Relaxed structures: R-3m RbNdO2(0001) on P63/mmc WSe2(0001)

6 cells of RbNdO2(0001) on 8 of WSe2(0001), with [1-100] along [11-20]; the film is strained by +4.8% and +4.8% in the plane and −3.9% along its normal. The learned potential PET-MAD placed the film on the substrate, for up to three pairs of terminations. DFT then relaxed up to 6 Å on each side of the interface, with the rest of the substrate held and the rest of the film rigid, and the same atoms of each slab alone.

The interface (18 Nd, 36 O, 18 Rb, 64 Se and 32 W atoms), relaxed in r2SCAN+rVV10:
168
Lattice="6.5986 0 0 0 11.4292 0 0 0 60.48" pbc="T T F"
Se 1.656 0.946 7.831
Se 4.955 0.946 7.831
Se 0.006 3.803 7.831
Se 3.306 3.803 7.831
Se 1.656 6.66 7.831
Se 4.955 6.66 7.831
Se 0.006 9.518 7.831
Se 3.306 9.518 7.831
W 0.004 1.898 9.495
W 3.303 1.898 9.495
W 1.653 4.755 9.495
W 4.953 4.755 9.495
W 0.004 7.613 9.495
W 3.303 7.613 9.495
W 1.653 10.47 9.495
W 4.953 10.47 9.495
Se 1.653 0.945 11.155
Se 4.953 0.945 11.155
Se 0.004 3.803 11.155
Se 3.303 3.803 11.155
Se 1.653 6.66 11.155
Se 4.953 6.66 11.155
Se 0.004 9.517 11.155
Se 3.303 9.517 11.155
Se 0 1.905 14.471
Se 3.299 1.905 14.471
Se 1.65 4.762 14.471
Se 4.949 4.762 14.471
Se 0 7.619 14.471
Se 3.299 7.619 14.471
Se 1.65 10.477 14.471
Se 4.949 10.477 14.471
W 1.65 0.952 16.138
W 4.949 0.952 16.138
W 0 3.81 16.138
W 3.299 3.81 16.138
W 1.65 6.667 16.138
W 4.949 6.667 16.138
W 0 9.524 16.138
W 3.299 9.524 16.138
Se 0 1.905 17.804
Se 3.299 1.905 17.804
Se 1.65 4.762 17.804
Se 4.949 4.762 17.804
Se 0 7.619 17.804
Se 3.299 7.619 17.804
Se 1.65 10.477 17.804
Se 4.949 10.477 17.804
Se 1.65 0.952 21.013
Se 4.949 0.952 21.013
Se 0 3.81 21.013
Se 3.299 3.81 21.013
Se 1.65 6.667 21.013
Se 4.949 6.667 21.013
Se 0 9.524 21.013
Se 3.299 9.524 21.013
W 0 1.905 22.679
W 3.299 1.905 22.679
W 1.65 4.762 22.679
W 4.949 4.762 22.679
W 0 7.619 22.679
W 3.299 7.619 22.679
W 1.65 10.477 22.679
W 4.949 10.477 22.679
Se 1.65 0.952 24.345
Se 4.949 0.952 24.345
Se 0 3.81 24.345
Se 3.299 3.81 24.345
Se 1.65 6.667 24.345
Se 4.949 6.667 24.345
Se 0 9.524 24.345
Se 3.299 9.524 24.345
Se 3.275 1.921 27.595
Se 6.567 1.923 27.591
Se 1.617 4.779 27.607
Se 4.919 4.783 27.601
Se 3.269 7.63 27.611
Se 6.569 7.627 27.607
Se 1.616 10.486 27.6
Se 4.917 10.485 27.595
W 1.615 0.974 29.257
W 4.927 0.96 29.262
W 3.276 3.826 29.267
W 6.56 3.821 29.27
W 1.616 6.683 29.281
W 4.922 6.678 29.282
W 3.272 9.541 29.271
W 6.559 9.534 29.27
Se 3.278 1.913 30.915
Se 6.568 1.916 30.935
Se 1.616 4.763 30.931
Se 4.917 4.772 30.948
Se 3.271 7.639 30.943
Se 1.61 10.501 30.916
Se 4.918 10.494 30.942
Se 6.568 7.637 30.952
Rb 2.206 2.277 34.236
Rb 2.278 6.082 34.226
Rb 2.39 9.863 34.248
O 3.416 0.365 35.973
O 3.407 4.165 35.972
O 3.425 7.963 35.98
O 0.333 6.068 36.148
O 0.344 9.878 36.141
O 0.321 2.261 36.162
Nd 4.661 2.261 37.041
Nd 4.67 6.069 37.047
Nd 4.686 9.879 37.063
Nd 1.336 0.352 37.224
Nd 1.331 4.168 37.234
Nd 1.339 7.975 37.223
O 5.675 0.343 38.238
O 5.671 4.169 38.239
O 5.679 7.98 38.237
O 2.498 2.259 38.33
O 2.496 6.069 38.331
O 2.502 9.878 38.326
Rb 3.547 0.354 40.299
Rb 0.248 2.259 40.299
Rb 3.547 4.164 40.299
Rb 0.248 6.069 40.299
Rb 3.547 7.973 40.299
Rb 0.248 9.878 40.299
O 1.348 0.354 42.324
O 4.648 2.259 42.324
O 1.348 4.163 42.324
O 4.648 6.068 42.324
O 1.348 7.973 42.324
O 4.648 9.878 42.324
Nd 5.747 0.354 43.432
Nd 2.448 2.259 43.432
Nd 5.747 4.164 43.432
Nd 2.448 6.069 43.432
Nd 5.747 7.974 43.432
Nd 2.448 9.879 43.432
O 3.547 0.353 44.539
O 0.248 2.258 44.539
O 3.547 4.163 44.539
O 0.248 6.068 44.539
O 3.547 7.973 44.539
O 0.248 9.878 44.539
Rb 1.347 0.354 46.566
Rb 4.647 2.259 46.566
Rb 1.347 4.164 46.566
Rb 4.647 6.069 46.566
Rb 1.347 7.973 46.566
Rb 4.647 9.878 46.566
O 2.396 2.253 48.525
O 2.396 6.063 48.525
O 2.396 9.872 48.525
O 5.821 0.346 48.601
O 5.821 4.156 48.601
O 5.821 7.966 48.601
Nd 3.561 0.35 49.638
Nd 3.561 4.159 49.638
Nd 3.561 7.969 49.638
Nd 0.234 2.254 49.843
Nd 0.234 6.063 49.843
Nd 0.234 9.873 49.843
O 4.577 2.252 50.755
O 4.577 6.061 50.755
O 4.577 9.871 50.755
O 1.479 0.35 50.949
O 1.479 4.159 50.949
O 1.479 7.969 50.949
Rb 2.646 2.257 52.689
Rb 2.646 6.066 52.689
Rb 2.646 9.876 52.689

The strained slab of R-3m RbNdO2(0001) alone (18 Nd, 36 O and 18 Rb atoms), relaxed in r2SCAN+rVV10:
72
Lattice="6.5986 0 0 0 11.4292 0 0 0 32" pbc="T T F"
Rb 2.274 2.254 6.843
Rb 2.274 6.063 6.843
Rb 2.274 9.873 6.843
O 3.401 0.349 8.502
O 3.401 4.158 8.502
O 3.401 7.968 8.502
O 0.325 2.254 8.692
O 0.325 6.064 8.692
O 0.325 9.874 8.692
Nd 4.668 2.256 9.617
Nd 4.668 6.066 9.617
Nd 4.668 9.876 9.617
Nd 1.328 0.35 9.796
Nd 1.328 4.16 9.796
Nd 1.328 7.97 9.796
O 5.666 0.349 10.791
O 5.666 4.159 10.791
O 5.666 7.969 10.791
O 2.497 2.254 10.88
O 2.497 6.064 10.88
O 2.497 9.874 10.88
Rb 3.546 0.349 12.869
Rb 0.247 2.254 12.869
Rb 3.546 4.159 12.869
Rb 0.247 6.064 12.869
Rb 3.546 7.969 12.869
Rb 0.247 9.873 12.869
O 1.347 0.349 14.894
O 4.647 2.254 14.894
O 1.347 4.159 14.894
O 4.647 6.063 14.894
O 1.347 7.968 14.894
O 4.647 9.873 14.894
Nd 5.746 0.349 16.002
Nd 2.447 2.254 16.002
Nd 5.746 4.159 16.002
Nd 2.447 6.064 16.002
Nd 5.746 7.969 16.002
Nd 2.447 9.874 16.002
O 3.546 0.348 17.109
O 0.247 2.253 17.109
O 3.546 4.158 17.109
O 0.247 6.063 17.109
O 3.546 7.968 17.109
O 0.247 9.873 17.109
Rb 1.346 0.349 19.136
Rb 4.646 2.254 19.136
Rb 1.346 4.159 19.136
Rb 4.646 6.064 19.136
Rb 1.346 7.969 19.136
Rb 4.646 9.873 19.136
O 2.394 2.248 21.095
O 2.394 6.058 21.095
O 2.394 9.867 21.095
O 5.819 0.342 21.171
O 5.819 4.152 21.171
O 5.819 7.961 21.171
Nd 3.56 0.345 22.208
Nd 3.56 4.154 22.208
Nd 3.56 7.964 22.208
Nd 0.233 2.249 22.413
Nd 0.233 6.059 22.413
Nd 0.233 9.868 22.413
O 4.576 2.247 23.326
O 4.576 6.057 23.326
O 4.576 9.866 23.326
O 1.478 0.345 23.519
O 1.478 4.154 23.519
O 1.478 7.964 23.519
Rb 2.645 2.252 25.259
Rb 2.645 6.062 25.259
Rb 2.645 9.871 25.259
